Relaxed structures from a DFT study of a Ga vacancy near the interface of Al2O3 on GaN(0001)

They can include metastable forms and reference structures, such as a clean host or a free molecule. Learned potentials proposed many of the starting structures, and made any amorphous part.

A periodic cell (Al52Ga74H4N75O79, net moment 1 μB), relaxed in r2SCAN:
284
Lattice="11.4785 0 0 -0.4415 11.47 0 -0.3313 -0.3754 23.6772" pbc="T T T"
N 7.859 5.495 0.044
N 0.794 10.083 0.033
N 8.739 2.453 0.11
N 2.527 4.005 0.076
N 10.952 4.784 0.117
N 6.541 0.168 0.234
N 0.337 1.683 0.184
N 4.748 6.265 0.173
N 1.687 7.057 0.244
N 6.964 8.552 0.156
N 3.906 9.363 0.192
N 10.04 7.827 0.291
N 9.154 10.884 0.287
Ga 5.162 1.481 0.67
Ga 2.161 2.194 0.689
Ga 7.354 3.734 0.673
Ga 4.313 4.467 0.75
Ga 2.544 10.624 0.738
Ga 10.475 3.006 0.759
Ga 1.222 5.239 0.794
Ga 9.575 5.998 0.801
Ga 6.555 6.748 0.775
Ga 3.48 7.571 0.819
Ga 0.341 8.347 0.816
Ga 5.67 9.825 0.83
Ga 10.967 11.332 0.79
Ga 8.302 0.729 0.851
Ga 8.685 9.078 0.889
N 5.192 1.438 2.663
N 2.119 2.203 2.659
N 10.505 2.963 2.712
N 7.399 3.722 2.676
N 4.312 4.491 2.714
N 1.227 5.259 2.738
N 6.531 6.787 2.738
N 0.352 8.312 2.749
N 2.538 10.619 2.708
N 10.963 11.366 2.737
N 8.294 0.684 2.78
N 9.613 6.006 2.755
N 3.432 7.562 2.76
N 8.729 9.084 2.816
N 5.651 9.852 2.769
Ga 3.435 0.938 3.327
Ga 0.365 1.696 3.34
Ga 5.642 3.212 3.333
Ga 6.513 0.183 3.372
Ga 8.732 2.479 3.368
Ga 2.553 3.977 3.352
Ga 10.943 4.738 3.382
Ga 7.839 5.492 3.36
Ga 4.761 6.275 3.36
Ga 1.666 7.038 3.391
Ga 10.067 7.79 3.389
Ga 6.96 8.567 3.413
Ga 3.869 9.357 3.368
Ga 0.794 10.08 3.381
Ga 9.189 10.879 3.394
N 6.532 0.177 5.325
N 3.427 0.938 5.288
N 0.372 1.685 5.298
N 8.749 2.455 5.325
N 5.643 3.219 5.296
N 2.549 3.986 5.308
N 10.944 4.725 5.334
N 7.84 5.505 5.311
N 4.753 6.302 5.316
N 1.653 7.028 5.343
N 10.069 7.781 5.346
N 3.856 9.364 5.329
N 0.778 10.035 5.327
N 6.973 8.592 5.36
N 9.217 10.871 5.351
Ga 5.191 1.44 5.95
Ga 4.319 4.505 5.925
Ga 2.514 10.637 5.915
Ga -0.477 11.369 5.93
Ga 8.312 0.665 5.967
Ga 2.12 2.213 5.973
Ga 10.521 2.937 5.975
Ga 7.411 3.722 5.953
Ga 1.222 5.24 5.987
Ga 9.607 5.992 5.963
Ga 6.53 6.793 5.951
Ga 3.413 7.571 5.951
Ga 8.765 9.078 5.971
Ga 5.627 9.869 5.967
Ga 0.335 8.268 6.072
N 8.381 0.607 7.917
N 5.175 1.426 7.898
N 2.133 2.265 7.928
N 10.548 2.883 7.935
N 7.425 3.709 7.899
N 4.326 4.539 7.866
N 1.2 5.249 7.948
N 9.6 5.97 7.906
N 6.528 6.825 7.892
N 3.32 7.61 7.896
N 8.852 9.058 7.917
N 5.565 9.879 7.911
N 2.261 10.736 7.89
N -0.185 11.321 7.909
N 0.869 10.32 8.153
Ga 8.758 2.417 8.545
Ga 5.635 3.234 8.502
Ga 4.731 6.342 8.485
Ga 1.507 7.113 8.523
Ga 10.193 7.727 8.543
Ga 6.992 8.625 8.507
Ga 6.542 0.185 8.552
Ga 3.398 0.983 8.616
Ga 2.586 4.028 8.555
Ga 10.904 4.702 8.572
Ga 7.831 5.518 8.556
Ga 3.728 9.394 8.55
Ga 9.351 10.82 8.579
Ga 0.439 1.677 8.662
N 5.639 3.265 10.421
N 4.777 6.346 10.4
N 7.013 8.681 10.428
N 6.515 0.253 10.488
N 8.752 2.447 10.477
N 2.609 3.994 10.513
N 10.877 4.73 10.541
N 7.815 5.535 10.511
N 1.674 7.041 10.514
N 10.103 7.742 10.502
N 3.844 9.405 10.467
N 9.276 10.892 10.5
N 3.411 0.938 10.553
N 0.375 1.643 10.636
N 0.822 10.005 10.763
Ga 7.403 3.718 11.046
Ga 1.219 5.234 10.989
Ga 5.636 9.928 11.032
Ga 10.489 2.919 11.145
Ga 4.388 4.575 11.063
Ga 6.517 6.883 11.053
Ga 3.463 7.607 11.057
Ga 8.817 9.109 11.054
Ga 8.316 0.652 11.157
Ga 5.17 1.523 11.159
Ga 2.146 2.231 11.237
Ga 2.506 10.617 11.24
Ga 9.545 6.02 11.253
Ga 0.36 8.276 11.269
Ga -0.454 11.251 11.323
H 8.358 0.574 12.69
O 1.088 5.062 12.824
O 6.598 7.399 12.815
O 4.847 1.93 12.928
O 7.33 3.382 12.871
O 4.773 4.783 12.908
O 3.877 7.512 12.862
O 9.098 8.978 12.893
O 5.35 9.992 12.852
O 1.842 2.495 13.073
O 10.397 3.014 13.079
O 9.038 6.141 13.114
O 2.582 10.898 13.141
O 0.213 7.873 13.197
O -0.297 10.801 13.183
Al 8.16 7.695 13.642
Al 5.608 3.314 13.736
Al 0.495 3.63 13.793
Al 5.305 8.379 13.785
Al 8.731 2.906 13.884
Al 4.02 6.075 13.902
Al 0.831 6.402 13.942
Al 4.203 10.892 13.918
Al 10.584 9.243 14.065
Al 1.142 11.182 14.338
Al 2.802 2.447 14.585
O 8.647 1.331 14.743
O -0.301 5.247 14.817
O 2.427 6.207 14.756
O 6.974 8.625 14.841
Al 9.329 5.743 14.897
O 5.518 0.477 15.015
O 4.113 3.617 14.999
O 5.088 6.863 15.037
O 4.272 9.42 14.959
O 9.626 7.623 15.097
O 0.425 0.82 15.222
O 6.647 2.985 15.224
O 8.979 4.021 15.185
O 9.44 10.248 15.236
O 3.01 0.81 15.284
O 0.727 9.661 15.252
Al 10.15 0.509 15.361
O 1.321 3.201 15.386
Al 7.014 1.179 15.586
O 7.525 5.94 15.652
Al 7.953 9.645 15.944
Al 6.501 7.322 16.11
Al 7.46 4.225 16.289
Al 4.48 0.858 16.5
Al 2.418 6.499 16.505
Al -0.162 5.058 16.62
Al 4.071 9.165 16.646
O 7.234 11.095 16.556
Al 0.602 1.991 16.66
Al 4.345 3.98 16.729
O 10.298 1.448 16.849
O 2.585 8.225 16.846
O 0.746 6.486 16.9
Al 0.981 9.122 16.897
O 9.731 5.829 16.972
Al 9.616 7.614 17.006
O 7.965 8.276 17.084
O 6.136 1.452 17.205
O 3.808 2.393 17.296
O 5.323 8.054 17.338
O 5.921 4.535 17.372
O 3.231 5.23 17.419
O 10.773 8.894 17.439
O -0.032 3.563 17.529
O 3.969 10.758 17.454
O 8.491 3.826 17.779
Al 9.535 2.459 18.04
Al 7.127 0.372 18.075
O 1.491 1.421 18.153
O 1.557 9.868 18.485
Al 9.057 5.367 18.7
O 8.472 1.186 18.772
Al 3.289 2.332 18.979
O 9.694 7.232 19.017
Al 5.069 7.68 19.053
Al 10.258 9.296 19.117
Al 1.519 -0.012 19.218
Al 5.889 4.643 19.197
O 5.893 10.796 19.251
O -0.641 11.018 19.31
Al 0.299 3.465 19.392
O 2.127 3.692 19.361
Al 2.921 5.332 19.374
O 4.645 6.017 19.429
O 3.743 8.812 19.426
O 8.671 10.12 19.36
Al 4.079 10.654 19.351
O 10.542 2.198 19.515
O 10.691 4.959 19.481
O 1.666 6.65 19.463
O 3.39 0.609 19.604
Al 9.848 0.496 19.68
O 4.805 3.278 19.679
O 7.529 5.212 19.712
Al 1.94 8.451 19.653
Al -0.2 6.671 19.823
O 6.489 8.096 19.938
Al 7.1 9.691 19.867
O 0.111 8.512 20.087
O 1.572 -0.275 21.143
O 6.725 2.082 21.349
O 0.53 3.613 21.318
O 3.037 5.145 21.309
O 3.973 10.623 21.326
O 9.315 0.625 21.418
O 5.801 4.773 21.543
O 2.038 8.653 21.475
O 3.399 2.288 21.552
Al 5.235 2.942 21.552
O 8.953 3.856 21.586
O 10.787 6.325 21.569
O 7.229 9.759 21.64
Al 3.163 0.459 21.672
Al 7.596 5.13 21.65
O 8.014 6.92 21.73
O 10.017 9.261 21.745
O 4.827 7.644 21.753
Al 0.469 9.59 21.759
Al 8.342 2.13 21.896
Al 2.23 3.647 21.861
Al 10.601 4.521 21.904
Al 6.626 8.068 21.889
Al 4.474 5.898 21.986
Al 3.663 9.005 22.012
Al 9.622 7.525 22.142
Al 8.755 10.474 22.144
H -0.016 1.285 22.84
H 6.247 -0.239 22.89
H 1.359 6.705 22.901
N 3.094 0.508 23.649
N 5.259 2.863 23.652

A periodic cell (Al52Ga74H4N75O79, net moment 1 μB), relaxed in r2SCAN:
284
Lattice="11.4785 0 0 -0.4415 11.47 0 -0.3313 -0.3754 23.6772" pbc="T T T"
N 7.864 5.505 0.032
N 0.794 10.096 0.025
N 8.741 2.466 0.101
N 2.527 4.015 0.072
N 10.955 4.795 0.116
N 6.964 8.56 0.141
N 6.54 0.18 0.219
N 0.336 1.697 0.179
N 4.751 6.271 0.159
N 1.685 7.069 0.239
N 3.907 9.372 0.181
N 10.047 7.84 0.281
N 9.155 10.895 0.276
Ga 5.162 1.492 0.663
Ga 2.159 2.204 0.689
Ga 7.357 3.747 0.669
Ga 4.313 4.477 0.746
Ga 2.546 10.635 0.733
Ga 8.3 0.741 0.84
Ga 10.475 3.019 0.761
Ga 1.225 5.252 0.796
Ga 9.578 6.013 0.799
Ga 6.557 6.757 0.766
Ga 3.482 7.579 0.808
Ga 0.344 8.364 0.822
Ga 5.673 9.836 0.816
Ga 10.967 11.346 0.786
Ga 8.685 9.088 0.876
N 5.189 1.453 2.651
N 2.114 2.216 2.656
N 10.501 2.986 2.71
N 7.397 3.739 2.667
N 4.308 4.499 2.707
N 1.228 5.275 2.735
N 9.614 6.026 2.746
N 6.531 6.795 2.724
N 3.437 7.568 2.741
N 2.542 10.632 2.696
N 10.953 11.386 2.727
N 8.285 0.704 2.766
N 0.356 8.34 2.754
N 8.723 9.096 2.795
N 5.653 9.864 2.75
Ga 3.433 0.951 3.322
Ga 0.355 1.713 3.338
Ga 5.642 3.225 3.326
Ga 6.507 0.194 3.359
Ga 8.728 2.495 3.363
Ga 2.548 3.989 3.355
Ga 10.944 4.763 3.385
Ga 7.844 5.509 3.357
Ga 4.763 6.282 3.352
Ga 1.672 7.056 3.392
Ga 10.063 7.814 3.389
Ga 6.958 8.576 3.399
Ga 3.873 9.361 3.352
Ga 0.795 10.118 3.384
Ga 9.174 10.891 3.377
N 6.513 0.186 5.311
N 3.423 0.953 5.278
N 0.351 1.712 5.292
N 8.742 2.475 5.32
N 5.645 3.23 5.287
N 2.539 3.995 5.314
N 10.945 4.762 5.338
N 7.852 5.524 5.308
N 4.76 6.296 5.305
N 1.665 7.057 5.331
N 10.066 7.821 5.329
N 6.965 8.593 5.341
N 3.869 9.356 5.299
N 0.783 10.116 5.33
N 9.175 10.884 5.32
Ga 11.391 -0.077 5.929
Ga 5.182 1.454 5.939
Ga 7.41 3.745 5.945
Ga 4.315 4.506 5.919
Ga 6.531 6.798 5.944
Ga 3.427 7.572 5.946
Ga 2.54 10.635 5.917
Ga 8.287 0.685 5.951
Ga 2.104 2.212 5.96
Ga 10.512 2.975 5.969
Ga 1.226 5.281 5.992
Ga 9.616 6.043 5.969
Ga 0.347 8.338 6.039
Ga 8.749 9.094 5.964
Ga 5.63 9.871 5.952
N 11.227 0.092 7.841
N 2.752 10.703 7.824
N 8.277 0.673 7.907
N 5.173 1.46 7.89
N 2.1 2.213 7.929
N 10.515 2.969 7.935
N 7.415 3.74 7.895
N 4.316 4.513 7.865
N 9.597 6.029 7.917
N 6.537 6.81 7.89
N 3.427 7.567 7.897
N 0.335 8.271 7.925
N 8.758 9.087 7.916
N 5.632 9.875 7.904
N 1.226 5.263 7.963
Ga 6.498 0.2 8.546
Ga 8.736 2.454 8.531
Ga 5.639 3.243 8.497
Ga 2.574 3.996 8.539
Ga 4.765 6.3 8.484
Ga 6.982 8.605 8.508
Ga 3.416 0.97 8.603
Ga 0.369 1.715 8.64
Ga 10.908 4.776 8.568
Ga 7.846 5.531 8.55
Ga 1.651 7.106 8.572
Ga 10.109 7.818 8.579
Ga 3.863 9.328 8.55
Ga 9.163 10.856 8.576
N 5.631 3.254 10.424
N 4.779 6.322 10.409
N 6.994 8.661 10.442
N 6.48 0.247 10.496
N 3.395 0.925 10.548
N 8.737 2.45 10.472
N 2.604 3.968 10.505
N 10.875 4.746 10.55
N 7.81 5.528 10.515
N 10.064 7.742 10.544
N 3.852 9.37 10.485
N 9.206 10.883 10.516
N 0.347 1.648 10.625
N 1.698 7.02 10.57
N 0.8 9.995 10.915
Ga 7.39 3.718 11.044
Ga 1.227 5.209 10.999
Ga 5.642 9.915 11.05
Ga 10.466 2.94 11.135
Ga 4.378 4.558 11.065
Ga 6.511 6.865 11.064
Ga 3.483 7.579 11.093
Ga 8.78 9.1 11.09
Ga 8.269 0.671 11.169
Ga 5.151 1.526 11.167
Ga 2.127 2.217 11.22
Ga 2.58 10.618 11.241
Ga -0.109 -0.159 11.279
Ga 9.527 6.014 11.267
Ga 0.322 8.173 11.286
H 8.312 0.603 12.702
O 1.099 5.021 12.835
O 6.596 7.378 12.829
O 4.803 1.945 12.937
O 7.317 3.374 12.871
O 4.773 4.78 12.909
O 3.888 7.504 12.893
O 9.087 8.968 12.922
O 5.362 9.981 12.87
O 1.832 2.451 13.057
O 10.388 3 13.074
O 9.038 6.128 13.135
O -0.232 10.726 13.087
O 2.598 10.866 13.126
O 0.218 7.836 13.199
Al 5.604 3.317 13.739
Al 8.153 7.673 13.658
Al 0.497 3.589 13.791
Al 5.312 8.364 13.803
Al 8.723 2.905 13.88
Al 4.029 6.06 13.92
Al 0.839 6.361 13.95
Al 4.212 10.871 13.934
Al 10.58 9.197 14.078
Al 1.153 11.169 14.319
Al 2.829 2.424 14.547
O 8.64 1.332 14.744
O -0.296 5.223 14.826
O 2.431 6.191 14.763
O 6.974 8.614 14.85
Al 9.338 5.733 14.915
O 5.516 0.48 15.012
O 4.113 3.615 14.996
O 4.278 9.41 14.973
O 0.397 0.804 15.149
O 5.091 6.847 15.059
O 9.649 7.625 15.104
O 6.641 2.984 15.226
O 8.974 4.012 15.185
O 0.718 9.653 15.233
O 9.445 10.248 15.211
O 3.007 0.782 15.262
Al 10.13 0.506 15.364
O 1.343 3.164 15.367
Al 7.011 1.18 15.588
O 7.533 5.94 15.654
Al 7.962 9.64 15.939
Al 6.506 7.316 16.126
Al 7.46 4.221 16.291
Al 4.482 0.851 16.504
Al 2.42 6.497 16.509
O 7.248 11.095 16.549
Al 0.617 1.971 16.63
Al -0.161 5.055 16.629
Al 4.347 3.976 16.727
Al 4.074 9.16 16.662
O 10.318 1.433 16.842
O 2.582 8.225 16.837
O 0.745 6.487 16.897
Al 0.981 9.123 16.889
O 9.731 5.825 16.959
Al 9.625 7.611 17.02
O 7.973 8.274 17.082
O 6.141 1.443 17.205
O 3.816 2.386 17.29
O 5.329 8.054 17.347
O 5.924 4.533 17.371
O 3.233 5.226 17.416
O 10.773 8.906 17.43
O -0.03 3.546 17.51
O 3.972 10.757 17.454
O 8.501 3.821 17.774
Al 9.563 2.464 18.026
Al 7.145 0.372 18.073
O 1.497 1.391 18.106
O 1.558 9.867 18.473
Al 9.061 5.363 18.694
O 8.49 1.194 18.755
Al 3.315 2.337 18.982
O 9.699 7.23 18.997
Al 5.071 7.682 19.063
Al 10.266 9.306 19.113
Al 1.526 -0.011 19.203
Al 5.895 4.648 19.2
O 5.902 10.799 19.245
O 2.132 3.683 19.342
O 8.675 10.127 19.342
O -0.635 11.022 19.309
Al 0.308 3.471 19.386
O 10.708 4.965 19.445
Al 2.926 5.328 19.37
O 4.648 6.017 19.422
O 3.745 8.818 19.415
Al 4.087 10.66 19.354
O 10.56 2.199 19.506
O 1.674 6.651 19.454
O 3.394 0.614 19.593
Al 1.942 8.454 19.647
Al 9.857 0.504 19.675
O 4.813 3.281 19.672
O 7.537 5.217 19.703
Al -0.194 6.672 19.811
O 6.499 8.098 19.932
Al 7.109 9.693 19.86
O 0.114 8.509 20.073
O 1.578 -0.27 21.131
O 6.731 2.091 21.338
O 0.536 3.629 21.307
O 3.043 5.143 21.296
O 3.976 10.629 21.316
O 9.318 0.633 21.407
O 3.401 2.295 21.541
O 5.808 4.781 21.526
O 2.039 8.66 21.465
Al 5.242 2.948 21.556
O 8.963 3.864 21.574
Al 7.604 5.139 21.648
O 10.785 6.325 21.551
O 7.237 9.765 21.629
Al 3.164 0.466 21.67
O 8.022 6.928 21.719
O 4.828 7.65 21.735
O 10.022 9.27 21.729
Al 0.473 9.601 21.757
Al 8.347 2.139 21.891
Al 2.233 3.652 21.864
Al 10.608 4.526 21.913
Al 6.631 8.074 21.882
Al 4.477 5.904 21.976
Al 3.664 9.011 22.006
Al 9.63 7.532 22.134
Al 8.76 10.483 22.137
H -0.018 1.302 22.835
H 6.245 -0.223 22.875
H 1.349 6.719 22.896
N 3.094 0.52 23.641
N 5.261 2.874 23.641

A periodic cell (Al52Ga74H4N75O79, net moment 1 μB), relaxed in r2SCAN:
284
Lattice="11.4785 0 0 -0.4415 11.47 0 -0.3313 -0.3754 23.6772" pbc="T T T"
N 7.866 5.501 0.033
N 0.797 10.092 0.026
N 8.743 2.462 0.103
N 2.53 4.01 0.072
N 10.958 4.79 0.116
N 6.965 8.557 0.142
N 6.542 0.176 0.221
N 0.339 1.693 0.18
N 4.753 6.268 0.161
N 1.688 7.066 0.242
N 3.909 9.369 0.181
N 10.049 7.836 0.284
N 9.157 10.893 0.277
Ga 5.163 1.488 0.667
Ga 2.163 2.199 0.692
Ga 7.358 3.742 0.67
Ga 4.316 4.473 0.747
Ga 2.549 10.632 0.734
Ga 8.3 0.737 0.842
Ga 10.477 3.014 0.761
Ga 1.228 5.247 0.794
Ga 9.58 6.007 0.797
Ga 6.559 6.754 0.768
Ga 3.486 7.577 0.81
Ga 0.347 8.361 0.823
Ga 5.673 9.833 0.82
Ga 10.969 11.342 0.786
Ga 8.685 9.086 0.876
N 5.188 1.448 2.654
N 2.117 2.21 2.658
N 10.503 2.982 2.71
N 7.398 3.734 2.669
N 4.311 4.495 2.707
N 1.231 5.268 2.735
N 9.615 6.02 2.745
N 6.534 6.792 2.726
N 3.442 7.567 2.743
N 2.544 10.628 2.695
N 10.955 11.382 2.728
N 8.286 0.699 2.767
N 0.358 8.335 2.757
N 8.722 9.094 2.795
N 5.651 9.861 2.754
Ga 3.434 0.942 3.336
Ga 0.359 1.71 3.339
Ga 5.642 3.218 3.33
Ga 6.506 0.19 3.364
Ga 8.729 2.49 3.364
Ga 2.552 3.981 3.355
Ga 10.946 4.756 3.382
Ga 7.843 5.503 3.356
Ga 4.765 6.279 3.354
Ga 1.68 7.048 3.381
Ga 10.059 7.809 3.376
Ga 6.955 8.574 3.402
Ga 3.87 9.363 3.367
Ga 0.801 10.119 3.384
Ga 9.175 10.888 3.378
N 6.513 0.183 5.313
N 3.421 0.943 5.285
N 0.353 1.709 5.291
N 8.744 2.472 5.321
N 5.646 3.226 5.289
N 2.543 3.991 5.314
N 10.947 4.757 5.337
N 7.853 5.519 5.308
N 4.762 6.293 5.307
N 1.671 7.047 5.325
N 10.062 7.814 5.324
N 6.965 8.591 5.344
N 3.864 9.357 5.308
N 0.785 10.114 5.329
N 9.176 10.882 5.322
Ga -0.084 -0.078 5.93
Ga 7.408 3.739 5.946
Ga 4.319 4.503 5.921
Ga 6.533 6.797 5.945
Ga 3.435 7.575 5.948
Ga 8.284 0.681 5.952
Ga 5.177 1.447 5.95
Ga 2.11 2.203 5.964
Ga 10.514 2.968 5.97
Ga 1.231 5.27 5.984
Ga 9.615 6.032 5.96
Ga 0.352 8.339 5.951
Ga 8.745 9.094 5.962
Ga 5.623 9.871 5.963
Ga 2.543 10.634 6.007
N 11.225 0.088 7.841
N 8.28 0.672 7.909
N 5.173 1.464 7.895
N 2.106 2.211 7.929
N 10.519 2.968 7.935
N 7.42 3.741 7.897
N 4.322 4.517 7.867
N 9.606 6.024 7.914
N 6.548 6.811 7.891
N 3.439 7.574 7.9
N 0.302 8.112 7.864
N 8.762 9.087 7.919
N 5.634 9.873 7.909
N 2.593 10.652 7.887
N 1.229 5.261 7.96
Ga 6.489 0.2 8.544
Ga 8.739 2.452 8.531
Ga 5.637 3.233 8.498
Ga 2.588 3.978 8.539
Ga 4.776 6.305 8.485
Ga 6.969 8.614 8.51
Ga 3.817 9.387 8.534
Ga 3.399 0.892 8.575
Ga 0.379 1.708 8.634
Ga 10.913 4.763 8.574
Ga 7.842 5.524 8.553
Ga 1.717 7.058 8.595
Ga 10.04 7.795 8.606
Ga 9.159 10.861 8.583
N 5.635 3.256 10.425
N 4.786 6.322 10.41
N 7 8.661 10.445
N 6.484 0.249 10.499
N 3.4 0.924 10.543
N 8.742 2.45 10.472
N 2.609 3.97 10.505
N 7.817 5.528 10.516
N 3.859 9.373 10.486
N 9.209 10.882 10.521
N 0.351 1.646 10.621
N 10.881 4.746 10.552
N 1.706 7.021 10.572
N 10.068 7.745 10.551
N 0.803 9.992 10.916
Ga 7.393 3.716 11.045
Ga 1.233 5.204 11.005
Ga 5.641 9.916 11.046
Ga 10.471 2.935 11.135
Ga 4.385 4.558 11.065
Ga 6.517 6.865 11.067
Ga 3.499 7.59 11.094
Ga 8.777 9.106 11.103
Ga 8.268 0.673 11.17
Ga 5.145 1.526 11.162
Ga 2.136 2.209 11.211
Ga 2.584 10.621 11.231
Ga -0.103 -0.158 11.279
Ga 9.532 6.007 11.277
Ga 0.33 8.173 11.299
H 8.325 0.61 12.703
O 1.105 5.02 12.838
O 6.605 7.373 12.833
O 4.796 1.954 12.938
O 7.322 3.373 12.871
O 4.78 4.782 12.909
O 3.895 7.503 12.895
O 9.094 8.962 12.928
O 5.373 9.977 12.872
O 1.836 2.448 13.048
O 10.393 2.998 13.073
O 9.047 6.125 13.138
O -0.226 10.718 13.086
O 2.603 10.859 13.127
O 0.223 7.829 13.201
Al 5.609 3.318 13.738
Al 8.16 7.667 13.665
Al 0.505 3.58 13.79
Al 5.321 8.362 13.804
Al 8.728 2.902 13.881
Al 4.036 6.058 13.922
Al 4.217 10.864 13.932
Al 0.845 6.356 13.957
Al 10.585 9.195 14.085
Al 1.161 11.165 14.318
Al 2.845 2.418 14.532
O 8.645 1.329 14.746
O -0.29 5.218 14.83
O 2.438 6.189 14.765
Al 9.346 5.728 14.92
O 6.981 8.611 14.852
O 5.519 0.478 15.008
O 4.119 3.617 14.995
O 4.286 9.406 14.975
O 0.403 0.798 15.146
O 5.098 6.844 15.062
O 9.656 7.622 15.107
O 6.646 2.981 15.225
O 8.978 4.008 15.185
O 0.721 9.647 15.233
O 9.45 10.246 15.214
O 3.011 0.781 15.262
Al 10.136 0.505 15.365
O 1.356 3.157 15.361
Al 7.014 1.177 15.586
O 7.54 5.938 15.656
Al 7.967 9.637 15.942
Al 6.511 7.313 16.129
Al 7.463 4.218 16.291
Al 4.484 0.85 16.501
Al 2.427 6.497 16.51
O 7.25 11.091 16.549
Al 0.628 1.971 16.626
Al -0.151 5.057 16.633
Al 4.349 3.974 16.726
Al 4.081 9.159 16.663
O 10.327 1.436 16.839
O 2.59 8.224 16.838
O 0.75 6.495 16.89
Al 0.985 9.115 16.889
O 9.738 5.822 16.96
Al 9.629 7.608 17.024
O 7.977 8.271 17.085
O 6.144 1.44 17.203
O 3.82 2.384 17.29
O 5.334 8.051 17.349
O 5.927 4.531 17.37
O 3.234 5.223 17.418
O 10.776 8.905 17.432
O -0.014 3.548 17.509
O 3.976 10.756 17.454
O 8.506 3.819 17.774
Al 9.566 2.46 18.024
Al 7.146 0.369 18.072
O 1.502 1.388 18.105
O 1.561 9.862 18.474
Al 9.065 5.359 18.695
O 8.494 1.189 18.752
Al 3.32 2.333 18.983
O 9.703 7.226 18.998
Al 5.075 7.679 19.065
Al 10.27 9.306 19.115
Al 1.531 -0.014 19.203
Al 5.899 4.644 19.2
O 5.906 10.797 19.245
O 2.138 3.68 19.345
O 8.679 10.124 19.344
O -0.631 11.021 19.309
Al 0.313 3.467 19.384
O 10.712 4.962 19.446
Al 2.929 5.325 19.372
O 4.651 6.014 19.422
O 3.748 8.816 19.416
Al 4.09 10.657 19.355
O 10.563 2.197 19.504
O 1.676 6.647 19.453
O 3.398 0.611 19.593
Al 1.945 8.451 19.648
Al 9.86 0.502 19.675
O 4.818 3.277 19.673
O 7.541 5.214 19.703
Al -0.191 6.669 19.813
O 6.503 8.096 19.933
Al 7.113 9.69 19.861
O 0.117 8.506 20.075
O 1.582 -0.274 21.131
O 6.734 2.087 21.338
O 0.539 3.625 21.307
O 3.046 5.141 21.297
O 3.979 10.626 21.317
O 9.322 0.631 21.407
O 3.405 2.291 21.541
O 5.81 4.777 21.527
O 2.042 8.656 21.466
Al 5.245 2.944 21.558
O 8.965 3.86 21.575
Al 7.607 5.136 21.649
O 10.787 6.321 21.553
O 7.24 9.763 21.63
Al 3.167 0.462 21.672
O 8.025 6.925 21.721
O 4.831 7.646 21.735
O 10.025 9.266 21.73
Al 0.477 9.597 21.758
Al 8.35 2.136 21.893
Al 2.237 3.647 21.863
Al 10.611 4.522 21.912
Al 6.633 8.072 21.884
Al 4.48 5.9 21.977
Al 3.667 9.008 22.006
Al 9.632 7.529 22.137
Al 8.763 10.481 22.138
H -0.014 1.298 22.836
H 6.245 -0.228 22.877
H 1.354 6.716 22.899
N 3.096 0.516 23.641
N 5.263 2.87 23.642
